Relaxed structures from a DFT study of an adlayer of atomic N on Si-terminated PtSi(011) (axes b < a < c)

They can include metastable forms and reference structures, such as a clean host or a free molecule. Learned potentials proposed many of the starting structures, and made any amorphous part.

A slab (N14Pt48Si48), relaxed in rev-vdW-DF2 with the first 48 atoms held:
110
Lattice="13.2958 0 0 -5.9615 11.8844 0 0 0 22.5" pbc="T T F"
Si 6.135 1.099 6
Si 12.101 1.52 6
Si 1.321 4.07 6
Si 7.286 4.491 6
Si -3.494 7.041 6
Si 2.472 7.462 6
Si 4.988 10.012 6
Si -2.342 10.433 6
Pt 3.877 0.831 6.859
Pt 8.06 2.352 6.859
Pt -0.938 3.802 6.859
Pt 3.245 5.323 6.859
Pt 7.544 6.773 6.859
Pt -1.569 8.294 6.859
Pt 2.729 9.744 6.859
Pt 6.912 11.265 6.859
Pt 10.164 0.376 7.21
Pt 1.167 1.826 7.21
Pt 5.35 3.347 7.21
Pt 9.648 4.797 7.21
Pt 0.535 6.318 7.21
Pt 4.834 7.768 7.21
Pt -4.279 9.289 7.21
Pt 0.019 10.739 7.21
Si 7.906 0.108 8.069
Si 10.422 2.658 8.069
Si 3.091 3.079 8.069
Si 5.607 5.629 8.069
Si -1.723 6.051 8.069
Si 0.793 8.601 8.069
Si 6.758 9.022 8.069
Si -4.021 11.572 8.069
Si 4.608 0.151 9.099
Si 7.124 2.701 9.099
Si -0.206 3.122 9.099
Si 2.31 5.672 9.099
Si 8.275 6.093 9.099
Si -2.505 8.643 9.099
Si 3.461 9.065 9.099
Si 5.977 11.615 9.099
Pt 0.567 0.984 9.958
Pt 4.866 2.433 9.958
Pt 9.049 3.955 9.958
Pt 0.051 5.405 9.958
Pt 4.234 6.926 9.958
Pt 8.533 8.376 9.958
Pt -0.58 9.897 9.958
Pt 3.719 11.347 9.958
Pt 11.205 2.024 10.12
Pt 6.338 4.877 10.189
Pt 1.569 7.913 10.2
Pt 5.769 9.377 10.152
Pt -3.283 10.843 10.176
Pt 6.973 0.43 10.327
Pt 2.11 3.465 10.277
Pt -2.659 6.447 10.381
Si 2.876 1.244 11.04
Si -1.891 4.263 11.035
Si 6.51 7.203 10.986
Si 7.662 10.646 11.081
Si 8.932 1.7 11.198
Si 4.072 4.746 11.175
Si -0.599 7.648 11.153
Si 1.875 10.14 11.206
Si 5.385 1.304 12.172
Si 8.936 7.197 12.257
Pt 10.938 0.674 12.352
Pt 4.8 8.126 12.544
Pt 1.261 1.845 12.718
Si 1.333 4.229 12.705
Pt 9.78 5.008 12.663
Pt -4.074 9.499 12.675
Pt 0.263 10.952 12.827
Pt 5.527 3.55 12.904
Pt 1.035 6.937 12.903
Pt -2.043 7.723 12.928
Pt 3.587 0.043 13.008
Pt -1.173 3.12 12.982
Pt 6.947 6.04 12.984
Pt 7.601 1.659 13.168
Si 4.898 10.308 13.294
Pt 7.159 11.216 13.303
Pt 3.336 5.093 13.436
Pt 2.369 9.276 13.455
N 0.013 4.869 13.598
Si 7.789 3.905 13.781
Si 9.433 0.71 14.267
N 4.001 3.372 14.322
Si 3.264 7.297 14.294
Si 2.976 1.975 14.409
N 3.685 10.865 14.381
N 0.673 9.747 14.476
Si 12.147 1.313 14.56
N 9.216 4.265 14.627
Si -2.702 10.153 14.569
Si 5.927 7.402 14.675
Si -0.224 8.296 14.77
N -1.89 8.683 14.829
Si 8.035 9.494 14.773
Si 10.659 3.487 15.058
N 10.536 1.725 15.243
Si -0.495 5.416 15.161
N 4.461 6.975 15.425
N 7.025 8.396 15.434
N 13.057 0.275 15.52
N 0.166 6.878 15.59
N -4.048 10.4 15.719
Si 1.411 0.163 15.766
N 2.485 1.397 15.893
N -1.507 4.362 15.914

A slab (N14Pt48Si48), relaxed in rev-vdW-DF2 with the first 48 atoms held:
110
Lattice="13.2958 0 0 -5.9615 11.8844 0 0 0 22.5" pbc="T T F"
Si 6.135 1.099 6
Si 12.101 1.52 6
Si 1.321 4.07 6
Si 7.286 4.491 6
Si -3.494 7.041 6
Si 2.472 7.462 6
Si 4.988 10.012 6
Si -2.342 10.433 6
Pt 3.877 0.831 6.859
Pt 8.06 2.352 6.859
Pt -0.938 3.802 6.859
Pt 3.245 5.323 6.859
Pt 7.544 6.773 6.859
Pt -1.569 8.294 6.859
Pt 2.729 9.744 6.859
Pt 6.912 11.265 6.859
Pt 10.164 0.376 7.21
Pt 1.167 1.826 7.21
Pt 5.35 3.347 7.21
Pt 9.648 4.797 7.21
Pt 0.535 6.318 7.21
Pt 4.834 7.768 7.21
Pt -4.279 9.289 7.21
Pt 0.019 10.739 7.21
Si 7.906 0.108 8.069
Si 10.422 2.658 8.069
Si 3.091 3.079 8.069
Si 5.607 5.629 8.069
Si -1.723 6.051 8.069
Si 0.793 8.601 8.069
Si 6.758 9.022 8.069
Si -4.021 11.572 8.069
Si 4.608 0.151 9.099
Si 7.124 2.701 9.099
Si -0.206 3.122 9.099
Si 2.31 5.672 9.099
Si 8.275 6.093 9.099
Si -2.505 8.643 9.099
Si 3.461 9.065 9.099
Si 5.977 11.615 9.099
Pt 0.567 0.984 9.958
Pt 4.866 2.433 9.958
Pt 9.049 3.955 9.958
Pt 0.051 5.405 9.958
Pt 4.234 6.926 9.958
Pt 8.533 8.376 9.958
Pt -0.58 9.897 9.958
Pt 3.719 11.347 9.958
Pt 6.284 4.87 10.145
Pt 5.825 9.424 10.143
Pt 11.194 1.972 10.155
Pt 2.112 3.461 10.155
Pt 1.556 7.893 10.155
Pt -3.299 10.849 10.197
Pt 6.955 0.424 10.396
Pt -2.669 6.346 10.359
Si 2.861 1.286 10.951
Si -0.69 7.625 11.011
Si 8.944 1.711 11.074
Si 4.016 4.692 11.139
Si 6.41 7.214 11.127
Si 7.704 10.639 11.111
Si -1.744 4.16 11.168
Si 1.853 10.139 11.166
Si 8.954 7.126 12.163
Si 5.565 1.403 12.344
Pt 4.759 8.578 12.461
Pt 10.703 0.86 12.677
Pt 9.923 4.969 12.743
Pt 7.181 5.619 12.71
Pt -4.21 9.403 12.738
Pt 1.648 2.409 12.758
Pt 3.573 0.205 12.905
Pt 0.822 6.992 12.866
Pt -2.053 7.557 12.879
Pt 0.119 10.895 12.963
Pt 7.994 1.381 13.197
Pt 6.606 10.623 13.225
Pt -1.114 3.422 13.326
Si -0.273 1.202 13.401
Pt 3.394 4.554 13.398
Si 1.021 4.718 13.428
Si 3.151 7.092 13.395
Pt 2.279 9.394 13.368
Pt 5.8 3.3 13.731
Si -2.087 9.917 13.729
Si 8.109 3.593 13.785
Si 4.249 10.624 13.778
Si 5.833 6.986 14.08
N 4.262 6.355 14.473
N 0.741 9.659 14.584
N -0.079 0.21 14.743
Si 3.001 1.756 14.663
N 4.098 3.083 14.746
N 9.297 4.376 14.677
N -1.754 8.558 14.697
N 0.107 4.455 14.82
Si 7.87 9.083 14.827
Si 9.909 1.007 14.98
Si -0.086 8.155 14.952
N 6.795 7.848 15.113
N 3.915 11.242 15.304
Si -4.681 11.606 15.646
Si 10.492 3.815 15.778
N 2.431 0.878 15.939
Si -0.605 5.555 15.928
N 10.382 2.182 16.028
N -4.647 9.993 15.978
N 0.188 6.998 16.097
N -1.97 4.961 16.601

A slab (N14Pt48Si48), relaxed in rev-vdW-DF2 with the first 48 atoms held:
110
Lattice="13.2958 0 0 -5.9615 11.8844 0 0 0 22.5" pbc="T T F"
Si 6.135 1.099 6
Si 12.101 1.52 6
Si 1.321 4.07 6
Si 7.286 4.491 6
Si -3.494 7.041 6
Si 2.472 7.462 6
Si 4.988 10.012 6
Si -2.342 10.433 6
Pt 3.877 0.831 6.859
Pt 8.06 2.352 6.859
Pt -0.938 3.802 6.859
Pt 3.245 5.323 6.859
Pt 7.544 6.773 6.859
Pt -1.569 8.294 6.859
Pt 2.729 9.744 6.859
Pt 6.912 11.265 6.859
Pt 10.164 0.376 7.21
Pt 1.167 1.826 7.21
Pt 5.35 3.347 7.21
Pt 9.648 4.797 7.21
Pt 0.535 6.318 7.21
Pt 4.834 7.768 7.21
Pt -4.279 9.289 7.21
Pt 0.019 10.739 7.21
Si 7.906 0.108 8.069
Si 10.422 2.658 8.069
Si 3.091 3.079 8.069
Si 5.607 5.629 8.069
Si -1.723 6.051 8.069
Si 0.793 8.601 8.069
Si 6.758 9.022 8.069
Si -4.021 11.572 8.069
Si 4.608 0.151 9.099
Si 7.124 2.701 9.099
Si -0.206 3.122 9.099
Si 2.31 5.672 9.099
Si 8.275 6.093 9.099
Si -2.505 8.643 9.099
Si 3.461 9.065 9.099
Si 5.977 11.615 9.099
Pt 0.567 0.984 9.958
Pt 4.866 2.433 9.958
Pt 9.049 3.955 9.958
Pt 0.051 5.405 9.958
Pt 4.234 6.926 9.958
Pt 8.533 8.376 9.958
Pt -0.58 9.897 9.958
Pt 3.719 11.347 9.958
Pt 6.902 0.446 10.115
Pt 2.127 3.428 10.188
Pt 6.371 4.976 10.214
Pt -2.653 6.365 10.203
Pt 5.806 9.359 10.206
Pt -3.286 10.87 10.185
Pt 11.145 1.911 10.312
Pt 1.491 7.859 10.318
Si 8.783 1.739 10.891
Si 4.123 4.598 10.992
Si -1.734 4.184 11.121
Si 6.628 7.255 11.127
Si -0.755 7.543 11.123
Si 1.825 10.143 11.068
Si 7.679 10.674 11.246
Si 2.203 1.524 11.621
Si 4.988 1.355 12.202
Si 2.949 7.14 12.197
Si -1.527 10.006 12.232
Si 8.303 4.627 12.336
Si 10.534 0.535 12.408
Pt -3.957 9.481 12.596
Pt 0.408 11.302 12.648
Pt 5.669 4.046 12.838
Pt 2.844 4.821 12.926
Pt 0.709 6.585 12.851
Pt 3.24 0.054 13.034
Pt 10.449 5.289 12.991
Pt 3.167 10.413 13.014
Pt 6.059 10.712 13.011
Pt 8.271 1.341 13.094
Pt -1.25 2.797 13.091
N 7.589 3.275 13.091
Pt 6.887 6.37 13.25
Pt -1.622 7.895 13.293
N 3.283 8.385 13.293
Si 9.233 7.312 13.496
Si 0.521 4.241 13.638
N 5.044 2.234 13.675
Pt 1.572 2.175 13.918
Pt 5.088 8.554 14.2
Si 12.469 0.722 14.352
N -3.301 10.516 14.402
Si 3.694 2.828 14.549
Si 4.49 5.236 14.659
N 0.29 5.557 14.676
N 8.106 7.4 14.75
N 5.37 6.647 14.807
Si 1.572 11.026 14.751
Pt 10.278 1.392 14.867
Si 10.757 3.76 14.875
N 0.684 0.662 15.131
Si -0.33 8.71 15.147
N 8.438 0.517 15.219
Si 7.123 8.732 15.228
Si -4.665 10.953 15.294
Si -1.061 5.985 15.637
N 0.685 9.912 15.614
N 3.988 4.03 15.697
N -1.99 4.701 16.119
N -1.127 7.588 16.085
N 7.776 9.896 16.201

A slab (N14Pt48Si48), relaxed in rev-vdW-DF2 with the first 48 atoms held:
110
Lattice="13.2958 0 0 -5.9615 11.8844 0 0 0 22.5" pbc="T T F"
Si 6.135 1.099 6
Si 12.101 1.52 6
Si 1.321 4.07 6
Si 7.286 4.491 6
Si -3.494 7.041 6
Si 2.472 7.462 6
Si 4.988 10.012 6
Si -2.342 10.433 6
Pt 3.877 0.831 6.859
Pt 8.06 2.352 6.859
Pt -0.938 3.802 6.859
Pt 3.245 5.323 6.859
Pt 7.544 6.773 6.859
Pt -1.569 8.294 6.859
Pt 2.729 9.744 6.859
Pt 6.912 11.265 6.859
Pt 10.164 0.376 7.21
Pt 1.167 1.826 7.21
Pt 5.35 3.347 7.21
Pt 9.648 4.797 7.21
Pt 0.535 6.318 7.21
Pt 4.834 7.768 7.21
Pt -4.279 9.289 7.21
Pt 0.019 10.739 7.21
Si 7.906 0.108 8.069
Si 10.422 2.658 8.069
Si 3.091 3.079 8.069
Si 5.607 5.629 8.069
Si -1.723 6.051 8.069
Si 0.793 8.601 8.069
Si 6.758 9.022 8.069
Si -4.021 11.572 8.069
Si 4.608 0.151 9.099
Si 7.124 2.701 9.099
Si -0.206 3.122 9.099
Si 2.31 5.672 9.099
Si 8.275 6.093 9.099
Si -2.505 8.643 9.099
Si 3.461 9.065 9.099
Si 5.977 11.615 9.099
Pt 0.567 0.984 9.958
Pt 4.866 2.433 9.958
Pt 9.049 3.955 9.958
Pt 0.051 5.405 9.958
Pt 4.234 6.926 9.958
Pt 8.533 8.376 9.958
Pt -0.58 9.897 9.958
Pt 3.719 11.347 9.958
Pt 1.573 7.865 10.141
Pt 6.932 0.503 10.163
Pt 11.152 1.936 10.23
Pt 6.319 4.907 10.175
Pt -2.64 6.42 10.216
Pt -3.313 10.845 10.176
Pt 2.127 3.412 10.254
Pt 5.774 9.329 10.29
Si 1.696 10.195 10.934
Si 2.931 1.232 11.013
Si 8.936 1.636 11.123
Si -1.783 4.207 11.088
Si 3.987 4.777 11.095
Si 6.54 7.18 11.113
Si -0.677 7.658 11.085
Si 7.692 10.677 11.071
Si 7.868 3.997 12.321
Si 9.065 7.582 12.263
Si 4.13 10.349 12.342
Si 5.812 1.76 12.422
Pt 0.879 6.507 12.544
Pt 9.899 5.22 12.602
Pt 0.271 11.25 12.641
Pt 1.242 1.999 12.674
Pt 5.565 4.265 12.85
Pt 2.309 8.989 12.86
Pt -4.057 10.403 12.895
Pt 11.751 2.706 12.967
Pt -1.992 7.532 12.962
Pt 6.39 10.322 13.023
Pt 3.591 0.575 13.148
Si 0.606 4.214 13.188
Pt 2.92 4.801 13.193
Pt 7.117 6.383 13.25
Si -1.683 10.115 13.151
Pt 8.052 1.694 13.325
N 4.727 2.288 13.672
Si 12.623 0.618 13.757
N 8.503 7.957 13.838
Pt 10.278 0.316 13.858
Si 2.87 7.027 13.974
Si 9.81 3.31 14.175
N -0.566 4.135 14.391
N -1.568 8.995 14.397
Si 1.499 10.448 14.567
N 8.432 0 14.711
N 0.648 1.165 14.651
Si 7.75 9.255 14.754
N 10.116 4.861 14.89
Si -1.538 5.444 14.911
Pt 5.629 8.156 14.995
Si 4.771 5.354 15.134
N 6.318 6.253 15.136
Si 1.934 0.164 15.154
Si 4.032 2.472 15.24
N 3.895 6.871 15.306
Si -0.34 8.27 15.311
N -4.381 10.395 15.309
N 3.301 1.024 15.656
N -0.742 6.694 15.662
N 0.922 9.302 15.661
N 4.314 3.938 15.937

A slab (N14Pt48Si48), relaxed in rev-vdW-DF2 with the first 48 atoms held:
110
Lattice="13.2958 0 0 -5.9615 11.8844 0 0 0 22.5" pbc="T T F"
Si 6.135 1.099 6
Si 12.101 1.52 6
Si 1.321 4.07 6
Si 7.286 4.491 6
Si -3.494 7.041 6
Si 2.472 7.462 6
Si 4.988 10.012 6
Si -2.342 10.433 6
Pt 3.877 0.831 6.859
Pt 8.06 2.352 6.859
Pt -0.938 3.802 6.859
Pt 3.245 5.323 6.859
Pt 7.544 6.773 6.859
Pt -1.569 8.294 6.859
Pt 2.729 9.744 6.859
Pt 6.912 11.265 6.859
Pt 10.164 0.376 7.21
Pt 1.167 1.826 7.21
Pt 5.35 3.347 7.21
Pt 9.648 4.797 7.21
Pt 0.535 6.318 7.21
Pt 4.834 7.768 7.21
Pt -4.279 9.289 7.21
Pt 0.019 10.739 7.21
Si 7.906 0.108 8.069
Si 10.422 2.658 8.069
Si 3.091 3.079 8.069
Si 5.607 5.629 8.069
Si -1.723 6.051 8.069
Si 0.793 8.601 8.069
Si 6.758 9.022 8.069
Si -4.021 11.572 8.069
Si 4.608 0.151 9.099
Si 7.124 2.701 9.099
Si -0.206 3.122 9.099
Si 2.31 5.672 9.099
Si 8.275 6.093 9.099
Si -2.505 8.643 9.099
Si 3.461 9.065 9.099
Si 5.977 11.615 9.099
Pt 0.567 0.984 9.958
Pt 4.866 2.433 9.958
Pt 9.049 3.955 9.958
Pt 0.051 5.405 9.958
Pt 4.234 6.926 9.958
Pt 8.533 8.376 9.958
Pt -0.58 9.897 9.958
Pt 3.719 11.347 9.958
Pt 2.118 3.434 10.229
Pt 6.331 4.957 10.17
Pt -2.672 6.378 10.16
Pt 1.582 7.888 10.15
Pt -3.338 10.824 10.185
Pt 11.147 1.957 10.257
Pt 5.798 9.327 10.34
Pt 6.989 0.545 10.367
Si 2.904 1.279 10.968
Si -0.676 7.561 11.018
Si 1.732 10.188 10.994
Si -1.783 4.208 11.117
Si 3.997 4.778 11.132
Si 6.605 7.186 11.135
Si 7.622 10.75 11.121
Si 8.992 1.616 11.359
Si 4.245 10.374 12.178
Si 8.035 4.04 12.335
Si 5.644 1.518 12.415
Si 9.264 7.672 12.354
Si -1.841 10.1 12.357
Pt 1.074 6.429 12.468
Pt 1.287 2.123 12.726
Pt 5.69 4.003 12.671
Pt 10.042 5.35 12.669
Pt 0.301 11.066 12.705
Pt 2.629 8.838 12.779
Pt -4.124 10.269 12.839
Pt 3.57 0.584 13.03
Pt 11.807 2.885 13.139
Pt -1.711 7.585 13.057
Pt 6.371 10.501 13.147
Pt 7.215 6.275 13.22
Pt 3.054 4.552 13.264
Pt 10.229 0.596 13.351
Si 0.642 4.304 13.355
N -0.91 9.514 13.728
Si 12.708 0.799 13.837
Pt 8.152 2.095 13.868
N 8.46 7.846 13.865
Si 2.937 6.85 13.97
N 5.971 2.139 14.052
Si 9.87 3.545 14.357
Si 1.93 10.326 14.471
N 2.691 11.859 14.482
N -0.488 4.402 14.592
N 0.809 1.157 14.731
Si 7.712 9.189 14.711
Si -1.592 5.666 14.887
Si 4.469 2.207 15.005
N 6.288 6.113 15.027
Pt 5.565 8.019 14.951
Si -0.21 8.657 15.042
Si 2.09 0.065 15.056
N 10.126 5.035 15.136
Si 4.761 5.204 15.061
N -4.281 10.286 15.164
N -1.054 7.222 15.284
N 3.609 0.787 15.377
N 3.885 6.708 15.364
N 1.12 9.422 15.646
N 4.238 3.721 15.683

A slab (N14Pt48Si48), relaxed in rev-vdW-DF2 with the first 48 atoms held:
110
Lattice="13.2958 0 0 -5.9615 11.8844 0 0 0 22.5" pbc="T T F"
Si 6.135 1.099 6
Si 12.101 1.52 6
Si 1.321 4.07 6
Si 7.286 4.491 6
Si -3.494 7.041 6
Si 2.472 7.462 6
Si 4.988 10.012 6
Si -2.342 10.433 6
Pt 3.877 0.831 6.859
Pt 8.06 2.352 6.859
Pt -0.938 3.802 6.859
Pt 3.245 5.323 6.859
Pt 7.544 6.773 6.859
Pt -1.569 8.294 6.859
Pt 2.729 9.744 6.859
Pt 6.912 11.265 6.859
Pt 10.164 0.376 7.21
Pt 1.167 1.826 7.21
Pt 5.35 3.347 7.21
Pt 9.648 4.797 7.21
Pt 0.535 6.318 7.21
Pt 4.834 7.768 7.21
Pt -4.279 9.289 7.21
Pt 0.019 10.739 7.21
Si 7.906 0.108 8.069
Si 10.422 2.658 8.069
Si 3.091 3.079 8.069
Si 5.607 5.629 8.069
Si -1.723 6.051 8.069
Si 0.793 8.601 8.069
Si 6.758 9.022 8.069
Si -4.021 11.572 8.069
Si 4.608 0.151 9.099
Si 7.124 2.701 9.099
Si -0.206 3.122 9.099
Si 2.31 5.672 9.099
Si 8.275 6.093 9.099
Si -2.505 8.643 9.099
Si 3.461 9.065 9.099
Si 5.977 11.615 9.099
Pt 0.567 0.984 9.958
Pt 4.866 2.433 9.958
Pt 9.049 3.955 9.958
Pt 0.051 5.405 9.958
Pt 4.234 6.926 9.958
Pt 8.533 8.376 9.958
Pt -0.58 9.897 9.958
Pt 3.719 11.347 9.958
Pt 6.961 0.485 10.131
Pt 11.133 1.954 10.247
Pt 2.119 3.381 10.203
Pt 6.359 4.971 10.199
Pt -2.651 6.334 10.203
Pt 5.801 9.352 10.194
Pt -3.258 10.923 10.163
Pt 1.521 7.898 10.316
Si 4.077 4.596 10.98
Si 6.627 7.246 11.128
Si -0.768 7.584 11.091
Si 1.923 10.196 11.116
Si 7.699 10.695 11.099
Si 8.933 1.588 11.23
Si -1.737 4.167 11.151
Si 2.346 1.372 11.566
Si 5.111 1.39 12.175
Si 8.365 4.734 12.216
Si 3.039 6.876 12.179
Si -1.547 10.066 12.179
Pt -3.916 9.563 12.48
Pt 0.411 11.321 12.603
Pt 5.592 4.117 12.804
Pt 0.733 6.62 12.783
N 7.503 3.443 12.902
Pt 2.773 4.622 12.959
Pt 10.5 5.307 13.014
Pt -1.153 2.758 13.091
Pt 6.551 10.2 13.05
Pt 3.392 0.065 13.222
Pt -1.638 7.964 13.223
Pt 6.914 6.369 13.267
Si 9.263 7.4 13.311
Pt 2.33 9.388 13.276
Pt 7.98 1.604 13.376
N 3.58 7.84 13.443
N 5.056 2.232 13.666
Si 0.493 4.308 13.742
Pt 1.57 2.125 13.879
Si 12.656 0.444 14.026
Si 4.338 10.484 13.972
Pt 10.388 0.881 14.453
Si 3.681 2.773 14.54
Pt 5.252 8.38 14.532
N 0.187 5.713 14.678
N 8.241 7.399 14.651
Si 10.649 3.502 14.787
Si 4.542 5.122 14.751
Si 1.267 10.946 14.773
N 0.847 0.431 14.905
N 8.354 0.39 14.911
N 5.574 6.413 14.986
N -2.582 10.798 15.133
Si -1.343 6.332 15.175
Si 7.364 8.731 15.308
Si -1.33 9.604 15.39
Si -4.247 10.893 15.382
N -2.422 5.03 15.452
N -1.652 7.943 15.574
N 3.986 3.91 15.75
N 0.138 10.283 15.774
N 8.185 9.805 16.247
